Relaxed structures from a DFT study of interstitial Si near the interface of SiO2 on Si3N4

They can include metastable forms and reference structures, such as a clean host or a free molecule. Learned potentials proposed many of the starting structures, and made any amorphous part.

A periodic cell (H11N81O75Si98, charge -2), relaxed in r2SCAN:
265
Lattice="11.3 0 0 0 11.3 0 0.0291 0.0511 25.4063" pbc="T T T"
O 6.318 10.133 0.109
Si 6.885 8.611 0.213
O 9.005 5.896 0.32
N 1.804 6.449 0.277
Si 3.236 9.725 0.282
O 10.513 10.578 0.302
N 10.732 7.847 0.381
Si 9.63 2.22 0.661
O 5.007 5.899 0.745
N 4.198 8.349 0.774
N 1.688 9.268 0.824
O 11.092 2.908 0.874
Si 1.163 1.983 1.031
Si 6.135 4.776 1.058
N 3.802 11.134 1.066
N 8.314 3.08 1.269
Si 3.492 3.796 1.286
Si 5.533 10.898 1.268
Si 10.015 6.601 1.377
N 6.288 1.024 1.607
O 2.577 2.5 1.624
N 5.102 3.485 1.69
N 9.265 0.841 1.791
N 6.64 7.942 1.782
N 11.211 5.48 1.936
Si 1.534 6.099 1.897
Si 10.631 11.11 1.879
Si 7.792 1.583 2.078
N 0.688 0.86 2.191
N 2.717 4.929 2.275
Si 5.045 8.389 2.347
N 7.114 5.266 2.398
Si 1.335 9.179 2.535
Si 5.537 2.141 2.723
Si 8.044 3.883 2.781
N 9.155 7.081 2.844
N 11.009 9.74 2.816
N 5.23 10.028 2.769
Si 7.403 6.912 2.927
Si 3.786 11.002 2.879
N 1.517 7.517 2.967
H 10.294 9.041 2.984
N 7.093 2.541 3.406
Si 10.983 4.628 3.424
H 3.635 6.852 3.414
N 2.413 10.16 3.485
N 4.343 1.237 3.628
N 4.415 7.449 3.637
N 0.874 3.417 3.686
N 9.483 3.871 3.711
Si 0.705 1.686 3.823
Si 2.393 4.214 3.806
H 9.737 1.91 4.099
N 10.447 1.257 4.393
Si 9.687 6.769 4.512
N 6.812 7.341 4.531
N 11.191 6.032 4.555
Si 1.395 6.92 4.621
N 2.429 5.635 4.677
N 1.99 1.147 4.851
N 3.467 3.511 4.923
Si 3.548 1.858 5.108
Si 5.236 7.177 5.137
Si 1.913 10.722 5.076
N 8.522 5.603 5.176
H 7.386 2.477 5.398
Si 9.053 4.033 5.443
N 9.226 7.954 5.64
N 0.351 10.461 5.623
Si 10.264 0.326 5.78
Si 3.317 4.963 5.935
Si 7.816 6.931 5.896
N 4.883 5.634 5.979
N 1.944 7.748 6.013
N 8.1 2.763 6.067
H 11.036 4.844 6.192
N 3.079 10.197 6.251
N 8.94 10.695 6.298
N 10.368 4.131 6.468
N 5.042 8.264 6.512
H 5.565 10.715 6.498
N 4.183 1.579 6.704
Si 3.34 8.537 6.747
Si 9.36 9.062 6.932
Si 4.279 11.172 7.023
N 10.794 0.948 7.24
N 2.288 5.143 7.324
Si 0.435 10.754 7.33
Si 5.808 5.295 7.418
N 7.001 6.585 7.352
Si 1.665 6.807 7.526
Si 7.554 2.546 7.707
N 6.096 3.58 7.713
N 7.684 9.155 7.68
Si 6.324 8.164 7.824
Si 8.087 10.905 7.837
N 10.875 9.425 7.902
N 6.891 0.923 8.019
Si 4.68 2.611 8.134
Si 10.348 3.931 8.13
N 1.619 0.295 8.231
Si 10.736 6.822 8.217
N 3.036 7.682 8.248
N 0.571 3.166 8.41
Si 0.412 1.503 8.513
N 9.001 2.953 8.668
Si 1.925 4.133 8.672
N 4.221 10.89 8.739
N 4.88 5.61 8.804
N 3.262 3.166 8.933
N 10.501 5.337 9.106
N 9.001 10.953 9.209
Si 5.706 0.415 9.278
Si 0.122 8.647 9.341
Si 4.205 7.065 9.376
N 5.537 8.207 9.42
Si 2.588 10.984 9.482
H 5.262 5.087 9.585
N 5.089 1.898 9.736
N 1.689 9.562 9.926
N 11.039 1.311 10.102
Si 9.587 2.39 10.221
N 1.617 4.874 10.236
Si 3.552 2.317 10.438
N 6.497 10.705 10.351
Si 11.19 5.045 10.649
Si 8.194 11.214 10.579
N 2.436 0.992 10.741
Si 5.851 9.19 10.806
N 3.825 6.518 11.001
H 8.82 7.027 11.041
N 10.922 8.693 11.009
N 8.394 1.61 11.111
N 10.204 3.745 11.125
Si 0.663 0.828 11.424
Si 2.891 5.048 11.36
Si 1.185 9.204 11.51
N 3.656 3.5 11.739
Si 9.985 7.504 11.794
O 6.982 8.723 11.928
N 4.438 9.2 11.913
N 11.104 6.174 11.998
H 10.329 3.482 12.092
N 8.697 10.726 12.226
Si 3.753 7.648 12.298
N 0.982 10.666 12.355
N 2.031 7.997 12.459
Si 9.038 1.075 12.596
N 10.744 1.479 12.725
O 2.241 5.411 12.826
O 5.634 4.739 12.921
Si 1.14 6.597 12.978
Si 7.405 9.938 12.959
N 6.062 11.067 13.072
Si 4.538 3.55 13.248
N 9.621 8.176 13.345
Si 4.587 10.248 13.32
H 10.07 9.083 13.416
O 5.427 2.267 13.632
O 3.271 11.163 13.61
N 4.668 7.043 13.742
O 8.05 1.546 13.828
Si 6.029 5.965 13.895
O 7.476 6.752 13.921
Si 1.718 10.732 13.869
Si 6.48 1.129 14.011
Si 0.128 1.82 14.205
O 1.249 2.986 14.16
Si 8.419 7.969 14.522
O 3.622 3.758 14.639
O 0.85 6.849 14.575
N 7.555 9.454 14.637
O 1.593 9.401 14.749
O 0.904 0.502 14.757
N 4.824 9.524 14.91
Si 4.524 7.892 15.235
O 10.331 2.266 15.288
O 6.207 5.146 15.31
Si 2.267 3.27 15.4
O 6.315 0.518 15.529
Si 1.565 7.981 15.488
Si 6.265 10.168 15.621
O 3.079 7.564 15.877
O 9.091 7.785 15.992
O 2.454 1.871 16.267
O 5.652 7.389 16.328
O 1.491 4.321 16.433
Si 6.341 5.957 16.693
O 10.487 5.769 16.821
Si 10.267 2.013 16.867
O 0.84 8.2 16.914
O 8.767 1.539 17.159
Si 9.295 6.78 17.229
O 6.174 9.917 17.247
O 0.1 0.975 17.339
O 7.827 6.072 17.346
Si 1.708 0.888 17.374
Si 0.209 4.661 17.405
O 1.98 10.564 17.489
O 10.578 3.37 17.663
O 5.475 5.118 17.736
Si 1.231 9.242 18.099
O 4.703 2.767 18.345
Si 7.979 1.767 18.536
O 7.288 3.233 18.583
Si 5.85 10.738 18.603
O 6.845 0.678 18.709
O 2.285 1.55 18.747
Si 5.811 3.893 18.713
O 9.677 7.484 18.662
O 11.102 9.696 18.727
O 4.395 0.134 18.753
O 0.642 5.149 18.878
Si 3.854 1.621 19.116
O 2.106 8.403 19.208
Si 9.993 8.828 19.53
O 9.064 1.474 19.691
O 8.578 9.571 19.755
O 6.047 9.82 19.935
O 5.743 4.59 20.165
O 3.844 6.537 20.184
Si 0.768 4.97 20.478
Si 2.527 7.46 20.475
O 3.97 2.103 20.655
O 1.872 3.8 20.682
Si 7.391 9.826 20.845
O 1.341 6.43 20.947
O 10.621 8.723 21.036
Si 4.848 5.593 21.064
Si 8.991 0.972 21.224
O 10.681 4.525 21.256
Si 3.154 3.225 21.485
O 7.688 11.308 21.489
O 10.268 0.049 21.575
O 2.931 8.444 21.708
O 5.807 6.527 21.939
O 8.976 2.393 22.006
O 4.003 4.527 21.958
O 7.304 8.688 21.992
Si 10.868 9.944 22.11
O 1.151 10.252 22.315
Si 10.065 3.532 22.431
O 2.669 2.421 22.773
Si 6.826 7.381 22.853
Si 2.219 9.202 22.938
O 11.302 2.647 22.954
O 8.098 6.448 23.233
O 10.158 9.464 23.471
Si 1.42 2.899 23.653
O 9.353 4.31 23.661
O 1.468 4.583 23.695
O 1.293 8.145 23.748
O 3.697 6.52 23.956
O 3.248 9.832 24.028
Si 8.339 5.336 24.408
N 6.121 7.772 24.357
Si 2.558 5.475 24.532
H 9.514 1.798 24.691
O 1.517 1.837 24.87
O 6.927 4.735 24.981
O 3.37 4.205 25.136
Si 4.712 7.15 25.101
Si 9.977 9.259 25.065
Si 1.09 7.98 25.344
O 8.452 8.87 25.288

A periodic cell (H11N81O75Si98, charge +2), relaxed in r2SCAN:
265
Lattice="11.3 0 0 0 11.3 0 0.0291 0.0511 25.4063" pbc="T T T"
O 6.253 10.15 0.106
Si 6.827 8.632 0.183
O 8.952 5.87 0.323
N 1.75 6.471 0.296
Si 3.167 9.74 0.273
O 10.459 10.59 0.313
N 10.678 7.869 0.388
Si 9.591 2.246 0.668
O 4.957 5.924 0.755
N 4.133 8.362 0.765
O 11.035 2.948 0.937
N 1.629 9.273 0.85
Si 1.109 2.019 1.034
Si 6.073 4.781 1.031
N 3.731 11.146 1.08
N 8.253 3.081 1.269
Si 3.436 3.83 1.292
Si 9.967 6.604 1.326
Si 5.464 10.907 1.258
N 6.226 1.024 1.619
O 2.502 2.553 1.673
N 5.041 3.501 1.699
N 6.571 7.971 1.777
N 9.232 0.869 1.851
Si 1.491 6.138 1.912
Si 10.586 11.123 1.863
N 11.165 5.521 1.968
Si 7.734 1.584 2.065
N 0.636 0.888 2.212
N 2.689 4.982 2.308
Si 4.966 8.403 2.311
N 7.049 5.263 2.401
Si 1.265 9.192 2.541
Si 5.475 2.153 2.708
Si 7.986 3.879 2.767
N 9.073 7.087 2.811
H 10.241 9.027 2.826
N 5.159 10.032 2.784
Si 7.32 6.908 2.854
N 10.937 9.767 2.852
Si 3.717 11.009 2.865
N 1.442 7.543 3.04
H 3.57 6.835 3.345
N 7.034 2.544 3.407
Si 10.934 4.624 3.403
N 2.337 10.177 3.502
N 4.266 1.251 3.626
N 4.331 7.441 3.609
N 0.835 3.449 3.72
N 9.443 3.873 3.709
Si 0.684 1.719 3.8
Si 2.344 4.249 3.804
H 9.663 1.702 4.026
Si 9.582 6.732 4.414
N 10.472 1.333 4.497
N 6.73 7.322 4.531
N 11.093 6.049 4.618
N 2.35 5.655 4.728
Si 1.295 6.921 4.672
N 1.909 1.145 4.905
N 3.39 3.514 4.945
Si 3.489 1.856 5.086
Si 5.126 7.147 5.087
Si 1.847 10.718 5.072
H 7.373 2.511 5.213
N 8.499 5.565 5.187
Si 9.059 3.993 5.437
N 9.069 7.967 5.566
N 0.294 10.369 5.699
Si 10.333 0.328 5.797
Si 3.255 4.944 5.928
Si 7.682 6.792 5.86
N 8.036 2.751 5.965
N 4.811 5.628 6.002
Si 8.346 9.355 6.009
N 8.771 10.939 6.128
N 1.787 7.676 6.196
N 3.006 10.165 6.249
H 10.995 4.819 6.305
H 5.49 10.709 6.347
N 4.927 8.24 6.469
N 10.257 4.196 6.613
N 4.142 1.561 6.683
Si 3.255 8.539 6.761
Si 4.244 11.158 6.956
N 10.732 0.737 7.386
N 2.228 5.12 7.362
Si 5.741 5.277 7.423
N 6.92 6.611 7.355
N 7.364 9.334 7.396
Si 0.405 10.564 7.402
Si 7.475 2.523 7.56
N 6.064 3.57 7.67
Si 1.844 6.742 7.695
Si 6.142 8.16 7.768
Si 7.969 10.96 7.762
N 6.808 0.918 7.936
Si 10.3 7.599 7.975
Si 4.683 2.555 8.097
N 11.124 9.149 8.137
N 1.646 0.124 8.232
Si 10.297 3.725 8.224
N 0.615 3.074 8.314
N 3.099 7.694 8.322
Si 0.553 1.408 8.482
N 8.963 2.665 8.498
Si 1.963 4.026 8.657
N 4.258 10.874 8.68
N 4.854 5.572 8.835
N 3.3 3.109 8.913
N 0.533 6.948 8.963
Si 5.691 0.397 9.244
N 8.9 11.068 9.172
N 5.567 8.188 9.425
Si 4.26 7.036 9.461
Si 0.659 8.668 9.536
Si 2.698 11.008 9.507
Si 9.429 1.402 9.591
N 10.245 4.822 9.569
H 5.22 5.004 9.592
N 5.127 1.877 9.727
N 11.099 1.189 10.022
H 9.352 4.847 10.043
N 2.021 9.537 10.103
N 1.731 4.835 10.18
Si 0.242 5.651 10.298
N 6.486 10.634 10.269
Si 3.614 2.327 10.457
N 2.451 1.036 10.695
Si 8.07 11.127 10.69
Si 5.861 9.147 10.849
H 8.98 7.226 10.922
N 8.456 1.523 10.967
N 11.153 8.725 11.022
N 3.866 6.512 11.054
Si 2.958 5.022 11.391
Si 0.682 0.876 11.451
N 3.716 3.497 11.739
Si 1.373 9.265 11.686
Si 10.097 7.617 11.805
N 11.213 6.253 11.883
O 7.066 8.731 11.893
N 4.494 9.181 11.948
N 8.737 10.717 12.232
Si 3.847 7.625 12.386
N 1.042 10.744 12.393
Si 9.107 1.143 12.499
N 10.8 1.605 12.63
N 2.138 7.996 12.552
O 2.254 5.391 12.815
O 5.672 4.73 12.943
Si 1.202 6.602 13.019
Si 7.455 9.91 13.011
N 6.123 11.056 13.03
Si 4.585 3.543 13.295
N 9.679 8.194 13.347
Si 4.643 10.257 13.362
O 5.45 2.231 13.6
H 10.218 9.027 13.57
O 3.319 11.175 13.618
O 8.08 1.615 13.678
N 4.74 7.031 13.777
Si 6.1 5.944 13.932
O 7.543 6.737 13.867
Si 1.757 10.812 13.942
Si 6.545 1.13 13.976
Si 0.129 1.926 14.18
O 1.27 3.061 14.17
Si 8.466 7.931 14.541
O 3.654 3.75 14.643
O 0.843 6.882 14.574
O 0.884 0.589 14.72
O 1.561 9.447 14.746
N 7.596 9.418 14.651
N 4.884 9.529 14.918
O 10.288 2.293 15.232
O 6.288 5.15 15.336
Si 4.567 7.898 15.272
Si 2.29 3.283 15.438
O 6.429 0.508 15.48
Si 1.567 8.023 15.51
Si 6.321 10.169 15.662
O 3.09 7.599 15.832
O 9.152 7.757 15.981
O 2.46 1.865 16.257
O 5.694 7.388 16.339
O 1.542 4.348 16.454
Si 6.382 5.954 16.738
Si 10.25 2.036 16.831
O 10.538 5.784 16.819
O 0.844 8.229 16.921
O 8.749 1.582 17.131
O 0.086 0.986 17.271
Si 9.342 6.775 17.256
O 6.177 9.937 17.261
Si 1.692 0.907 17.39
Si 0.242 4.671 17.424
O 7.867 6.085 17.365
O 1.967 10.583 17.487
O 10.603 3.381 17.62
O 5.48 5.127 17.744
Si 1.216 9.271 18.125
O 4.677 2.786 18.357
Si 7.969 1.79 18.525
O 7.274 3.252 18.587
Si 5.83 10.767 18.624
O 4.372 0.157 18.747
O 6.833 0.699 18.682
Si 5.794 3.899 18.734
O 9.708 7.497 18.668
O 11.082 9.726 18.73
O 2.257 1.582 18.75
O 0.646 5.146 18.899
Si 3.829 1.641 19.131
O 2.083 8.418 19.22
Si 9.982 8.849 19.539
O 9.058 1.48 19.669
O 8.552 9.561 19.756
O 6.021 9.837 19.94
O 5.714 4.598 20.18
O 3.811 6.543 20.191
Si 0.745 4.981 20.504
Si 2.498 7.467 20.485
O 3.937 2.109 20.673
O 1.831 3.802 20.728
Si 7.368 9.838 20.844
O 1.311 6.445 20.968
O 10.609 8.748 21.045
Si 4.81 5.596 21.07
Si 8.958 0.99 21.206
O 10.646 4.547 21.268
Si 3.128 3.23 21.507
O 7.663 11.322 21.476
O 10.238 0.079 21.581
O 2.899 8.458 21.719
O 8.926 2.413 21.987
O 3.971 4.538 21.98
O 5.762 6.535 21.952
O 7.272 8.709 22.005
Si 10.833 9.977 22.105
O 1.111 10.284 22.339
Si 10.018 3.539 22.414
O 2.643 2.438 22.809
Si 6.787 7.396 22.835
Si 2.176 9.224 22.927
O 11.245 2.648 22.964
O 8.058 6.468 23.247
O 10.108 9.488 23.468
Si 1.366 2.909 23.64
O 9.304 4.298 23.669
O 1.398 4.595 23.719
O 1.25 8.165 23.754
O 3.632 6.536 23.962
O 3.191 9.854 24.04
Si 8.288 5.33 24.381
N 6.074 7.781 24.354
Si 2.493 5.492 24.525
H 9.503 1.78 24.715
O 1.453 1.865 24.89
O 6.875 4.737 24.981
Si 9.92 9.279 25.044
Si 4.661 7.16 25.08
O 3.311 4.235 25.155
Si 1.036 7.995 25.334
O 8.404 8.892 25.332

A periodic cell (H11N81O75Si98, charge +3, net moment 1 μB), relaxed in r2SCAN:
265
Lattice="11.3 0 0 0 11.3 0 0.0291 0.0511 25.4063" pbc="T T T"
O 6.294 10.166 0.064
Si 6.883 8.64 0.176
Si 3.203 9.681 0.237
N 1.789 6.462 0.3
O 10.527 10.614 0.308
O 8.979 5.922 0.36
N 10.724 7.887 0.405
Si 9.639 2.292 0.685
N 4.18 8.34 0.732
O 5.02 5.943 0.784
O 11.099 2.969 0.944
N 1.682 9.267 0.851
Si 1.161 2.032 1.045
Si 6.146 4.809 1.076
N 3.814 11.108 1.095
Si 5.573 10.979 1.201
Si 3.495 3.83 1.307
N 8.335 3.137 1.361
Si 10.003 6.643 1.368
N 6.308 1.062 1.666
O 2.584 2.526 1.673
N 5.104 3.525 1.742
N 9.281 0.889 1.832
N 6.617 8.011 1.794
Si 1.519 6.13 1.915
Si 10.632 11.143 1.863
N 11.188 5.531 1.997
Si 7.822 1.632 2.129
N 0.692 0.898 2.218
N 2.71 4.965 2.304
Si 4.987 8.342 2.268
N 7.103 5.317 2.451
Si 1.297 9.197 2.54
N 5.106 10.055 2.642
Si 5.543 2.193 2.758
N 10.988 9.787 2.842
Si 8.037 3.939 2.853
Si 7.388 6.971 2.916
N 9.142 7.158 2.867
H 10.271 9.069 2.894
Si 3.708 11.094 2.9
N 1.474 7.549 3.044
Si 10.977 4.65 3.449
H 3.554 6.945 3.449
N 7.092 2.572 3.475
N 2.379 10.197 3.495
N 4.325 1.267 3.648
N 4.378 7.497 3.639
N 0.866 3.451 3.746
Si 0.7 1.717 3.815
N 9.493 3.908 3.824
Si 2.379 4.253 3.812
H 9.737 1.961 4.144
N 10.46 1.334 4.464
Si 9.651 6.795 4.49
N 6.783 7.469 4.538
N 2.4 5.678 4.707
N 11.138 6.026 4.655
Si 1.331 6.933 4.682
N 1.955 1.155 4.891
N 3.434 3.532 4.958
Si 3.514 1.875 5.113
N 8.411 5.66 5.11
Si 5.204 7.233 5.123
Si 1.875 10.73 5.079
H 7.559 2.549 5.234
Si 9.028 4.184 5.518
N 0.309 10.427 5.652
Si 10.277 0.339 5.776
N 9.248 7.872 5.786
Si 3.308 4.986 5.914
Si 7.738 6.966 5.875
N 8.153 2.831 6.039
N 4.857 5.677 5.978
N 1.823 7.709 6.184
N 3.046 10.154 6.23
N 8.905 10.735 6.28
H 5.539 10.694 6.396
H 10.99 4.968 6.451
N 5.01 8.276 6.549
N 4.163 1.546 6.687
Si 3.312 8.539 6.799
N 10.105 4.712 6.909
Si 9.264 9.134 6.885
Si 4.267 11.138 6.962
N 10.752 0.872 7.315
N 2.247 5.149 7.327
Si 5.771 5.295 7.398
N 6.968 6.595 7.351
Si 0.369 10.651 7.351
Si 7.46 2.521 7.583
N 6.056 3.564 7.644
Si 1.815 6.773 7.666
N 7.654 9.194 7.71
Si 6.285 8.165 7.85
Si 7.966 10.927 7.756
N 6.801 0.906 7.916
N 10.759 9.304 7.934
Si 4.671 2.553 8.093
N 1.64 0.186 8.155
N 0.587 3.152 8.262
Si 10.29 3.706 8.29
Si 9.83 6.407 8.281
N 3.087 7.675 8.336
Si 0.548 1.461 8.44
N 8.947 2.725 8.558
Si 1.981 4.072 8.62
N 4.217 10.836 8.685
N 4.868 5.555 8.809
N 0.391 6.867 8.811
N 3.257 3.08 8.89
Si 5.66 0.371 9.24
N 8.876 11.157 9.195
Si 0.217 8.672 9.309
Si 4.271 7.016 9.446
Si 2.607 10.949 9.448
N 5.577 8.159 9.451
Si 9.416 1.429 9.633
H 5.239 4.987 9.565
N 10.175 4.983 9.563
N 5.097 1.862 9.703
N 1.684 9.514 9.866
N 11.105 1.275 9.992
H 9.416 4.776 10.21
N 1.736 4.851 10.157
Si 0.313 5.725 10.314
N 6.466 10.64 10.28
Si 3.574 2.28 10.44
N 2.419 0.97 10.669
Si 8.043 11.163 10.702
N 10.912 8.626 10.891
Si 5.852 9.139 10.853
N 8.444 1.565 11.008
N 3.872 6.482 11.037
H 8.809 6.996 11.065
Si 0.652 0.841 11.419
Si 2.974 5.004 11.387
Si 1.188 9.178 11.491
N 3.678 3.454 11.72
Si 9.962 7.524 11.815
N 11.174 6.22 11.883
O 7.045 8.732 11.908
N 4.452 9.178 11.908
N 8.709 10.727 12.237
Si 3.787 7.63 12.337
N 0.959 10.644 12.283
N 2.039 7.967 12.388
Si 9.09 1.141 12.529
N 10.793 1.578 12.612
O 2.233 5.376 12.788
O 5.598 4.736 12.923
Si 1.179 6.587 12.993
Si 7.431 9.915 13.018
N 6.093 11.054 13.026
Si 4.547 3.522 13.29
N 9.623 8.149 13.348
Si 4.61 10.25 13.334
O 3.261 11.139 13.518
O 5.433 2.228 13.59
H 10.205 8.953 13.568
O 8.057 1.605 13.704
N 4.66 7.045 13.753
Si 1.711 10.728 13.83
Si 6.02 5.949 13.921
O 7.467 6.741 13.87
Si 6.517 1.124 13.982
Si 0.128 1.875 14.165
O 1.24 3.036 14.168
O 0.851 6.854 14.549
O 0.886 0.521 14.639
O 3.617 3.732 14.632
Si 8.407 7.92 14.551
O 1.559 9.378 14.663
N 7.562 9.419 14.657
N 4.843 9.537 14.9
O 10.275 2.209 15.214
O 6.211 5.142 15.318
Si 4.526 7.907 15.26
Si 2.26 3.261 15.435
O 6.386 0.506 15.484
Si 1.549 7.999 15.499
Si 6.281 10.168 15.661
O 3.067 7.593 15.857
O 9.122 7.742 15.975
O 2.434 1.834 16.235
O 5.672 7.391 16.306
O 1.521 4.329 16.451
Si 6.344 5.949 16.719
Si 10.241 1.985 16.818
O 10.514 5.769 16.828
O 0.81 8.229 16.895
O 8.746 1.529 17.141
O 0.085 0.943 17.255
O 7.835 6.07 17.339
Si 9.313 6.76 17.252
O 6.146 9.928 17.259
Si 1.69 0.876 17.379
Si 0.216 4.643 17.419
O 1.974 10.555 17.473
O 10.583 3.345 17.585
O 5.451 5.131 17.741
Si 1.217 9.249 18.11
O 4.663 2.78 18.345
Si 7.959 1.78 18.523
O 7.26 3.242 18.541
Si 5.821 10.756 18.628
O 4.365 0.145 18.75
O 6.828 0.685 18.698
O 2.25 1.564 18.736
Si 5.785 3.892 18.713
O 9.678 7.491 18.663
O 11.092 9.706 18.733
O 0.617 5.101 18.903
Si 3.822 1.63 19.119
O 2.093 8.386 19.193
Si 9.976 8.84 19.532
O 9.036 1.513 19.692
O 8.559 9.578 19.748
O 6.023 9.828 19.947
O 5.73 4.581 20.169
O 3.842 6.539 20.198
Si 0.751 4.963 20.505
Si 2.516 7.451 20.466
O 3.941 2.096 20.663
O 1.84 3.788 20.74
Si 7.377 9.842 20.838
O 1.329 6.429 20.952
O 10.6 8.743 21.044
Si 4.838 5.581 21.066
Si 8.957 0.998 21.22
O 10.666 4.537 21.302
Si 3.147 3.22 21.502
O 7.668 11.319 21.49
O 10.241 0.081 21.58
O 2.91 8.453 21.7
O 8.946 2.407 22.034
O 3.993 4.527 21.977
O 5.801 6.506 21.965
O 7.302 8.699 21.995
Si 10.837 9.976 22.093
O 1.119 10.28 22.33
Si 10.045 3.531 22.448
O 2.676 2.423 22.811
Si 6.837 7.382 22.818
Si 2.191 9.225 22.902
O 11.27 2.634 23
O 8.106 6.465 23.259
O 10.139 9.486 23.475
Si 1.403 2.89 23.647
O 9.358 4.304 23.72
O 1.444 4.571 23.749
O 1.296 8.164 23.759
O 3.681 6.516 23.963
O 3.219 9.865 24.022
Si 8.343 5.348 24.413
N 6.135 7.777 24.354
Si 2.542 5.473 24.535
H 9.5 1.859 24.729
O 1.512 1.851 24.907
O 6.937 4.744 25.026
Si 4.727 7.131 25.057
Si 9.974 9.301 25.053
O 3.389 4.236 25.171
Si 1.071 7.982 25.332
O 8.457 8.933 25.374
